Relaxed structures: P63/mmc Mg(0001) on P42/n Zr3Ge(110)

10 cells of Mg(0001) on 1 of Zr3Ge(110), with [1-100] along [001]; the film is strained by +0.3% and −0.3% in the plane and +0.1% along its normal. The learned potential PET-MAD placed the film on the substrate, for up to three pairs of terminations. DFT then relaxed up to 6 Å on each side of the interface, with the rest of the substrate held and the rest of the film rigid, and the same atoms of each slab alone.

The interface (16 Ge, 50 Mg and 48 Zr atoms), relaxed in r2SCAN+rVV10:
114
Lattice="5.4603 0 0 0 15.6675 0 0 0 40.32" pbc="T T F"
Zr 5.369 3.67 6.771
Zr 2.815 11.502 6.771
Ge 4.033 1.313 7.035
Ge 4.154 9.147 7.036
Zr 1.338 0.898 7.615
Ge 1.278 5.941 7.611
Zr 1.389 8.734 7.614
Ge 1.444 13.775 7.608
Zr 4.053 6.568 8.028
Zr 4.131 14.402 8.025
Zr 2.726 3.659 8.2
Zr 0.005 11.492 8.204
Zr 4.283 1.319 9.849
Zr 0.051 4.201 9.761
Zr 3.916 9.15 9.849
Zr 2.679 12.034 9.758
Ge 1.595 1.923 10.224
Zr 1.519 6.976 10.235
Ge 1.142 9.756 10.226
Zr 1.213 14.808 10.234
Ge 4.293 6.563 10.858
Ge 3.9 14.396 10.856
Zr 2.917 4.106 11.417
Zr 5.278 11.938 11.414
Zr 2.769 0.813 12.588
Zr 5.421 8.647 12.588
Zr 0.182 2.442 12.675
Zr 2.548 10.276 12.675
Zr 0.182 5.392 13.058
Zr 2.769 7.02 13.146
Zr 2.548 13.226 13.058
Zr 5.421 14.854 13.146
Zr 2.912 3.726 14.342
Zr 5.278 11.559 14.342
Ge 4.296 1.278 14.856
Ge 3.894 9.112 14.856
Zr 1.521 0.885 15.481
Ge 1.566 5.906 15.505
Zr 1.209 8.719 15.481
Ge 1.164 13.74 15.505
Zr 4.251 6.531 15.898
Zr 3.939 14.364 15.898
Zr 0.039 3.638 15.97
Zr 2.691 11.472 15.97
Zr 2.718 4.182 17.635
Zr 0.043 12.011 17.614
Zr 3.955 1.312 17.698
Zr 4.221 9.137 17.687
Ge 1.147 1.947 18.091
Zr 1.231 6.918 18.069
Ge 1.56 9.754 18.104
Zr 1.554 14.762 18.096
Ge 3.937 6.537 18.661
Ge 4.312 14.372 18.656
Zr 2.884 11.914 19.443
Zr 5.281 4.074 19.513
Zr 2.674 2.417 20.412
Zr 5.337 10.295 20.367
Zr 0.068 0.72 20.497
Zr 2.752 8.579 20.474
Zr 2.361 5.488 20.636
Zr 0.392 13.275 20.652
Zr 5.456 7.361 20.805
Zr 2.858 15.067 20.869
Mg 1.764 10.5 22.801
Mg 4.554 2.49 22.931
Mg 4.547 5.548 23.027
Mg 4.423 11.969 23.011
Mg 1.78 4 23.218
Mg 1.855 0.956 23.267
Mg 1.879 7.231 23.257
Mg 4.524 8.871 23.254
Mg 4.664 15.035 23.296
Mg 1.84 13.527 23.371
Mg 0.001 4.071 25.729
Mg 5.447 7.204 25.747
Mg 0.043 10.373 25.742
Mg 2.765 11.879 25.748
Mg 0.028 0.963 25.781
Mg 2.767 2.517 25.788
Mg 2.751 5.648 25.773
Mg 2.718 8.803 25.776
Mg 5.459 13.472 25.82
Mg 2.755 15.059 25.826
Mg 1.828 0.945 28.341
Mg 4.558 2.511 28.341
Mg 1.828 4.078 28.341
Mg 4.558 5.645 28.341
Mg 1.828 7.212 28.341
Mg 4.558 8.778 28.341
Mg 1.828 10.345 28.341
Mg 4.558 11.912 28.341
Mg 1.828 13.479 28.341
Mg 4.558 15.046 28.341
Mg 0.013 0.941 30.937
Mg 2.743 2.508 30.937
Mg 0.013 4.075 30.937
Mg 2.743 5.641 30.937
Mg 0.013 7.208 30.937
Mg 2.743 8.775 30.937
Mg 0.013 10.342 30.937
Mg 2.743 11.909 30.937
Mg 0.013 13.475 30.937
Mg 2.743 15.042 30.937
Mg 1.828 0.945 33.554
Mg 4.558 2.512 33.554
Mg 1.828 4.078 33.554
Mg 4.558 5.645 33.554
Mg 1.828 7.212 33.554
Mg 4.558 8.779 33.554
Mg 1.828 10.345 33.554
Mg 4.558 11.912 33.554
Mg 1.828 13.479 33.554
Mg 4.558 15.046 33.554

The slab of P42/n Zr3Ge(110) alone (16 Ge and 48 Zr atoms), relaxed in r2SCAN+rVV10:
64
Lattice="5.4603 0 0 0 15.6675 0 0 0 28" pbc="T T F"
Zr 5.369 3.67 6.916
Zr 2.815 11.502 6.916
Ge 4.033 1.313 7.181
Ge 4.154 9.147 7.181
Zr 1.338 0.898 7.76
Ge 1.278 5.941 7.756
Zr 1.389 8.734 7.759
Ge 1.444 13.775 7.754
Zr 4.053 6.568 8.173
Zr 4.131 14.402 8.171
Zr 2.726 3.659 8.345
Zr 0.005 11.492 8.349
Zr 0.051 4.201 9.906
Zr 2.679 12.034 9.903
Zr 4.283 1.319 9.995
Zr 3.916 9.15 9.994
Ge 1.595 1.923 10.369
Zr 1.519 6.976 10.38
Ge 1.142 9.756 10.371
Zr 1.213 14.808 10.38
Ge 4.293 6.563 11.003
Ge 3.9 14.396 11.002
Zr 2.917 4.106 11.562
Zr 5.278 11.938 11.559
Zr 2.769 0.813 12.733
Zr 5.421 8.647 12.733
Zr 0.182 2.442 12.821
Zr 2.548 10.276 12.821
Zr 0.182 5.392 13.203
Zr 2.548 13.226 13.203
Zr 2.769 7.02 13.291
Zr 5.421 14.854 13.291
Zr 2.912 3.726 14.487
Zr 5.278 11.559 14.487
Ge 4.296 1.278 15.001
Ge 3.894 9.112 15.001
Zr 1.521 0.885 15.626
Zr 1.209 8.719 15.626
Ge 1.566 5.906 15.651
Ge 1.164 13.74 15.651
Zr 4.251 6.531 16.044
Zr 3.939 14.364 16.044
Zr 0.039 3.638 16.116
Zr 2.691 11.472 16.116
Zr 3.978 1.286 17.832
Zr 2.682 4.178 17.751
Zr 4.213 9.12 17.832
Zr 0.049 12.012 17.751
Ge 1.178 1.91 18.211
Ge 1.552 9.744 18.211
Zr 1.177 6.935 18.255
Zr 1.554 14.769 18.255
Ge 3.881 6.537 18.832
Ge 4.31 14.37 18.832
Zr 5.279 4.079 19.439
Zr 2.912 11.913 19.439
Zr 2.758 2.338 20.474
Zr 5.432 10.17 20.475
Zr 0.07 0.701 20.593
Zr 2.66 8.534 20.593
Zr 2.298 5.423 20.768
Zr 0.433 13.256 20.767
Zr 5.348 7.168 21.111
Zr 2.845 14.999 21.112

The strained slab of P63/mmc Mg(0001) alone (50 Mg atoms), relaxed in r2SCAN+rVV10:
50
Lattice="5.4603 0 0 0 15.6675 0 0 0 24" pbc="T T F"
Mg 1.826 0.954 6.79
Mg 4.557 2.519 6.792
Mg 1.825 4.087 6.79
Mg 4.557 5.651 6.791
Mg 1.827 7.22 6.792
Mg 4.556 8.786 6.795
Mg 1.827 10.354 6.794
Mg 4.557 11.921 6.793
Mg 1.828 13.488 6.791
Mg 4.556 15.054 6.792
Mg 0.016 0.95 9.407
Mg 2.746 2.518 9.405
Mg 0.017 4.084 9.409
Mg 2.749 5.65 9.407
Mg 0.014 7.217 9.407
Mg 2.743 8.782 9.407
Mg 0.012 10.353 9.407
Mg 2.744 11.919 9.407
Mg 0.016 13.485 9.407
Mg 2.746 15.05 9.407
Mg 1.827 0.953 11.997
Mg 4.557 2.519 11.997
Mg 1.827 4.086 11.997
Mg 4.557 5.653 11.997
Mg 1.827 7.219 11.997
Mg 4.557 8.786 11.997
Mg 1.827 10.353 11.997
Mg 4.557 11.92 11.997
Mg 1.827 13.486 11.997
Mg 4.557 15.053 11.997
Mg 0.012 0.949 14.593
Mg 2.742 2.516 14.593
Mg 0.012 4.082 14.593
Mg 2.742 5.649 14.593
Mg 0.012 7.216 14.593
Mg 2.742 8.783 14.593
Mg 0.012 10.35 14.593
Mg 2.742 11.916 14.593
Mg 0.012 13.483 14.593
Mg 2.742 15.05 14.593
Mg 1.827 0.953 17.21
Mg 4.557 2.519 17.21
Mg 1.827 4.086 17.21
Mg 4.557 5.653 17.21
Mg 1.827 7.219 17.21
Mg 4.557 8.786 17.21
Mg 1.827 10.353 17.21
Mg 4.557 11.92 17.21
Mg 1.827 13.486 17.21
Mg 4.557 15.053 17.21

The interface (16 Ge, 50 Mg and 48 Zr atoms), relaxed in r2SCAN+rVV10:
114
Lattice="5.4603 0 0 0 15.6675 0 0 0 40.32" pbc="T T F"
Zr 0.085 4.197 6.882
Zr 2.651 12.028 6.88
Zr 4.172 1.317 7.014
Zr 4.027 9.147 7.009
Ge 1.477 1.843 7.142
Ge 1.26 9.675 7.143
Zr 1.511 6.909 7.384
Zr 1.224 14.742 7.381
Ge 4.256 6.489 7.768
Ge 3.938 14.322 7.77
Zr 2.851 4.028 8.386
Zr 5.359 11.868 8.389
Zr 2.751 0.771 9.567
Zr 0.086 2.462 9.624
Zr 5.437 8.606 9.566
Zr 2.648 10.296 9.621
Zr 0.196 5.367 9.972
Zr 2.532 13.2 9.976
Zr 2.77 7.022 10.105
Zr 5.421 14.857 10.104
Zr 2.89 3.72 11.338
Zr 5.297 11.556 11.337
Ge 4.296 1.278 11.826
Ge 3.894 9.112 11.826
Zr 1.521 0.885 12.45
Ge 1.566 5.906 12.475
Zr 1.209 8.719 12.45
Ge 1.164 13.74 12.475
Zr 0.039 3.638 12.94
Zr 4.251 6.531 12.868
Zr 2.691 11.472 12.94
Zr 3.939 14.364 12.868
Zr 3.939 1.303 14.639
Zr 2.691 4.196 14.567
Zr 4.251 9.137 14.639
Zr 0.039 12.03 14.567
Ge 1.164 1.927 15.032
Ge 1.566 9.761 15.032
Zr 1.209 6.949 15.056
Zr 1.521 14.782 15.056
Ge 3.894 6.555 15.681
Ge 4.296 14.389 15.681
Zr 5.299 4.113 16.157
Zr 2.893 11.947 16.156
Zr 0.017 0.789 17.426
Zr 2.624 2.421 17.442
Zr 2.711 8.627 17.419
Zr 0.098 10.259 17.441
Zr 2.478 5.368 17.8
Zr 0.247 13.207 17.807
Zr 5.409 7.073 17.959
Zr 2.783 14.898 17.967
Zr 5.299 3.747 19.113
Zr 2.884 11.591 19.114
Ge 3.993 1.259 19.713
Ge 4.182 9.103 19.72
Zr 1.29 0.88 20.39
Zr 2.68 3.583 20.444
Ge 1.154 5.901 20.406
Zr 1.418 8.699 20.364
Zr 0.056 11.422 20.446
Ge 1.573 13.742 20.405
Zr 3.899 6.476 20.524
Zr 4.286 14.312 20.563
Mg 5.416 3.748 22.259
Mg 2.773 11.574 22.257
Mg 5.118 0.556 23.049
Mg 0.283 6.888 22.986
Mg 3.061 8.401 22.96
Mg 2.411 14.714 23.022
Mg 2.875 5.249 23.126
Mg 0.285 9.939 23.144
Mg 2.473 2.123 23.16
Mg 5.32 13.036 23.157
Mg 0.876 5.21 25.528
Mg 3.627 10.031 25.512
Mg 3.643 6.842 25.647
Mg 3.511 13.129 25.616
Mg 3.484 0.565 25.676
Mg 0.769 2.122 25.664
Mg 3.599 3.665 25.651
Mg 0.922 8.383 25.665
Mg 0.886 11.56 25.672
Mg 0.767 14.688 25.659
Mg 5.393 0.57 28.218
Mg 2.663 2.136 28.218
Mg 5.393 3.703 28.218
Mg 2.663 5.27 28.218
Mg 5.393 6.837 28.218
Mg 2.663 8.403 28.218
Mg 5.393 9.97 28.218
Mg 2.663 11.537 28.218
Mg 5.393 13.104 28.218
Mg 2.663 14.67 28.218
Mg 3.578 0.566 30.814
Mg 0.848 2.133 30.814
Mg 3.578 3.7 30.814
Mg 0.848 5.266 30.814
Mg 3.578 6.833 30.814
Mg 0.848 8.4 30.814
Mg 3.578 9.967 30.814
Mg 0.848 11.533 30.814
Mg 3.578 13.1 30.814
Mg 0.848 14.667 30.814
Mg 5.393 0.57 33.431
Mg 2.663 2.136 33.431
Mg 5.393 3.703 33.431
Mg 2.663 5.27 33.431
Mg 5.393 6.837 33.431
Mg 2.663 8.403 33.431
Mg 5.393 9.97 33.431
Mg 2.663 11.537 33.431
Mg 5.393 13.104 33.431
Mg 2.663 14.671 33.431

The slab of P42/n Zr3Ge(110) alone (16 Ge and 48 Zr atoms), relaxed in r2SCAN+rVV10:
64
Lattice="5.4603 0 0 0 15.6675 0 0 0 26.88" pbc="T T F"
Zr 0.085 4.197 6.567
Zr 2.651 12.028 6.565
Zr 4.172 1.317 6.699
Zr 4.027 9.147 6.694
Ge 1.477 1.843 6.827
Ge 1.26 9.675 6.828
Zr 1.511 6.909 7.069
Zr 1.224 14.742 7.066
Ge 4.256 6.489 7.453
Ge 3.938 14.322 7.455
Zr 2.851 4.028 8.071
Zr 5.359 11.868 8.074
Zr 2.751 0.771 9.252
Zr 0.086 2.462 9.309
Zr 5.437 8.606 9.251
Zr 2.648 10.296 9.306
Zr 0.196 5.367 9.657
Zr 2.532 13.2 9.661
Zr 2.77 7.022 9.79
Zr 5.421 14.857 9.788
Zr 2.89 3.72 11.023
Zr 5.297 11.556 11.022
Ge 4.296 1.278 11.511
Ge 3.894 9.112 11.511
Zr 1.521 0.885 12.135
Zr 1.209 8.719 12.135
Ge 1.566 5.906 12.16
Ge 1.164 13.74 12.16
Zr 0.039 3.638 12.625
Zr 4.251 6.531 12.553
Zr 2.691 11.472 12.625
Zr 3.939 14.364 12.553
Zr 3.939 1.303 14.323
Zr 2.691 4.196 14.252
Zr 4.251 9.137 14.323
Zr 0.039 12.03 14.252
Ge 1.164 1.927 14.717
Zr 1.209 6.949 14.741
Ge 1.566 9.761 14.717
Zr 1.521 14.782 14.741
Ge 3.894 6.555 15.366
Ge 4.296 14.389 15.366
Zr 5.304 4.112 15.857
Zr 2.887 11.946 15.857
Zr 5.418 0.789 17.088
Zr 2.773 8.623 17.088
Zr 2.554 2.443 17.191
Zr 0.176 10.277 17.191
Zr 2.612 5.346 17.535
Zr 0.118 13.18 17.535
Zr 0.007 7.064 17.631
Zr 2.724 14.898 17.631
Zr 5.32 3.776 18.813
Zr 2.872 11.61 18.814
Ge 3.966 1.296 19.437
Ge 4.224 9.131 19.437
Zr 1.259 0.872 19.863
Zr 1.471 8.706 19.862
Ge 1.219 5.94 20.073
Zr 3.955 6.484 20.129
Ge 1.512 13.774 20.073
Zr 4.236 14.318 20.13
Zr 2.645 3.599 20.208
Zr 0.085 11.433 20.208

The interface (16 Ge, 50 Mg and 48 Zr atoms), relaxed in r2SCAN+rVV10:
114
Lattice="5.4603 0 0 0 15.6675 0 0 0 40.32" pbc="T T F"
Zr 2.821 0.603 6.834
Zr 5.354 8.438 6.83
Zr 0.449 2.366 7.092
Zr 2.269 10.187 7.091
Zr 2.666 7.13 7.325
Zr 0.069 14.964 7.324
Zr 5.426 5.409 7.468
Zr 2.752 13.25 7.464
Zr 2.867 3.726 8.453
Zr 5.321 11.561 8.454
Ge 4.323 1.289 9.059
Ge 3.863 9.123 9.059
Zr 1.565 0.881 9.681
Ge 1.556 5.9 9.703
Zr 1.162 8.71 9.68
Ge 1.171 13.735 9.703
Zr 0.038 3.64 10.136
Zr 4.208 6.554 10.075
Zr 2.686 11.471 10.131
Zr 3.978 14.39 10.077
Zr 2.691 4.196 11.799
Zr 0.039 12.03 11.799
Zr 3.939 1.303 11.871
Zr 4.251 9.137 11.871
Ge 1.164 1.927 12.264
Zr 1.209 6.949 12.289
Ge 1.566 9.761 12.264
Zr 1.521 14.782 12.289
Ge 3.894 6.555 12.913
Ge 4.296 14.389 12.913
Zr 5.278 4.108 13.428
Zr 2.912 11.942 13.428
Zr 5.421 0.813 14.624
Zr 2.769 8.647 14.624
Zr 2.548 2.442 14.711
Zr 0.182 10.276 14.711
Zr 2.548 5.392 15.094
Zr 0.182 13.226 15.094
Zr 5.421 7.02 15.182
Zr 2.769 14.854 15.182
Zr 5.274 3.742 16.362
Zr 2.917 11.576 16.366
Ge 3.893 1.27 16.895
Ge 4.294 9.105 16.899
Zr 1.204 0.875 17.492
Zr 1.521 8.708 17.493
Ge 1.167 5.922 17.556
Ge 1.562 13.756 17.556
Zr 2.679 3.646 17.992
Zr 3.947 6.518 17.956
Zr 0.047 11.481 17.997
Zr 4.241 14.352 17.962
Zr 0.057 4.186 19.646
Zr 4.193 1.321 19.682
Zr 3.989 9.155 19.689
Zr 2.671 12.023 19.652
Ge 1.508 1.876 20.069
Ge 1.218 9.71 20.074
Zr 1.445 6.95 20.166
Zr 1.273 14.782 20.162
Ge 4.209 6.59 20.726
Ge 3.969 14.43 20.742
Zr 2.896 4.134 20.992
Zr 5.295 11.968 21
Mg 5.459 2.38 22.466
Mg 2.716 10.223 22.477
Mg 2.713 0.804 22.595
Mg 0.02 8.642 22.609
Mg 0.151 5.345 22.764
Mg 2.553 13.179 22.79
Mg 2.764 6.909 23.062
Mg 5.439 14.745 23.064
Mg 2.751 3.716 23.782
Mg 5.381 11.572 23.789
Mg 0.92 0.86 25.487
Mg 3.655 8.692 25.524
Mg 0.856 7.018 25.602
Mg 3.585 14.849 25.612
Mg 0.73 3.922 25.847
Mg 3.595 5.56 25.869
Mg 0.92 10.05 25.926
Mg 3.443 11.761 25.88
Mg 0.859 13.391 25.884
Mg 3.65 2.211 25.972
Mg 2.665 0.77 28.39
Mg 5.395 2.337 28.39
Mg 2.665 3.904 28.39
Mg 5.395 5.471 28.39
Mg 2.665 7.037 28.39
Mg 5.395 8.604 28.39
Mg 2.665 10.171 28.39
Mg 5.395 11.738 28.39
Mg 2.665 13.305 28.39
Mg 5.395 14.871 28.39
Mg 0.85 0.767 30.986
Mg 3.58 2.334 30.986
Mg 0.85 3.901 30.986
Mg 3.58 5.467 30.986
Mg 0.85 7.034 30.986
Mg 3.58 8.601 30.986
Mg 0.85 10.168 30.986
Mg 3.58 11.734 30.986
Mg 0.85 13.301 30.986
Mg 3.58 14.868 30.986
Mg 2.665 0.77 33.603
Mg 5.395 2.337 33.603
Mg 2.665 3.904 33.603
Mg 5.395 5.471 33.603
Mg 2.665 7.037 33.603
Mg 5.395 8.604 33.603
Mg 2.665 10.171 33.603
Mg 5.395 11.738 33.603
Mg 2.665 13.305 33.603
Mg 5.395 14.871 33.603

The slab of P42/n Zr3Ge(110) alone (16 Ge and 48 Zr atoms), relaxed in r2SCAN+rVV10:
64
Lattice="5.4603 0 0 0 15.6675 0 0 0 28" pbc="T T F"
Zr 2.821 0.603 6.916
Zr 5.354 8.438 6.912
Zr 0.449 2.366 7.174
Zr 2.269 10.187 7.173
Zr 2.666 7.13 7.407
Zr 0.069 14.964 7.406
Zr 2.752 13.25 7.546
Zr 5.426 5.409 7.551
Zr 2.867 3.726 8.535
Zr 5.321 11.561 8.536
Ge 4.323 1.289 9.141
Ge 3.863 9.123 9.141
Zr 1.565 0.881 9.763
Ge 1.556 5.9 9.785
Zr 1.162 8.71 9.762
Ge 1.171 13.735 9.785
Zr 0.038 3.64 10.218
Zr 4.208 6.554 10.157
Zr 2.686 11.471 10.213
Zr 3.978 14.39 10.159
Zr 2.691 4.196 11.881
Zr 0.039 12.03 11.881
Zr 3.939 1.303 11.953
Zr 4.251 9.137 11.953
Ge 1.164 1.927 12.346
Ge 1.566 9.761 12.346
Zr 1.209 6.949 12.371
Zr 1.521 14.782 12.371
Ge 3.894 6.555 12.995
Ge 4.296 14.389 12.995
Zr 5.278 4.108 13.51
Zr 2.912 11.942 13.51
Zr 5.421 0.813 14.706
Zr 2.769 8.647 14.706
Zr 2.548 2.442 14.793
Zr 0.182 10.276 14.793
Zr 2.548 5.392 15.176
Zr 0.182 13.226 15.176
Zr 5.421 7.02 15.264
Zr 2.769 14.854 15.264
Zr 5.292 3.724 16.435
Zr 2.898 11.557 16.435
Ge 3.893 1.265 17.005
Ge 4.297 9.099 17.005
Zr 1.201 0.877 17.619
Ge 1.17 5.92 17.618
Zr 1.529 8.711 17.619
Ge 1.56 13.753 17.618
Zr 3.942 6.514 18.024
Zr 4.248 14.348 18.024
Zr 2.687 3.638 18.082
Zr 0.043 11.472 18.082
Zr 0.032 4.188 19.635
Zr 2.698 12.022 19.636
Zr 4.174 1.277 19.838
Zr 4.016 9.11 19.838
Zr 1.425 6.903 20.221
Zr 1.304 14.737 20.221
Ge 1.48 1.86 20.254
Ge 1.249 9.694 20.254
Ge 4.175 6.501 20.824
Ge 4.015 14.335 20.824
Zr 2.839 4.134 21.062
Zr 5.351 11.968 21.062
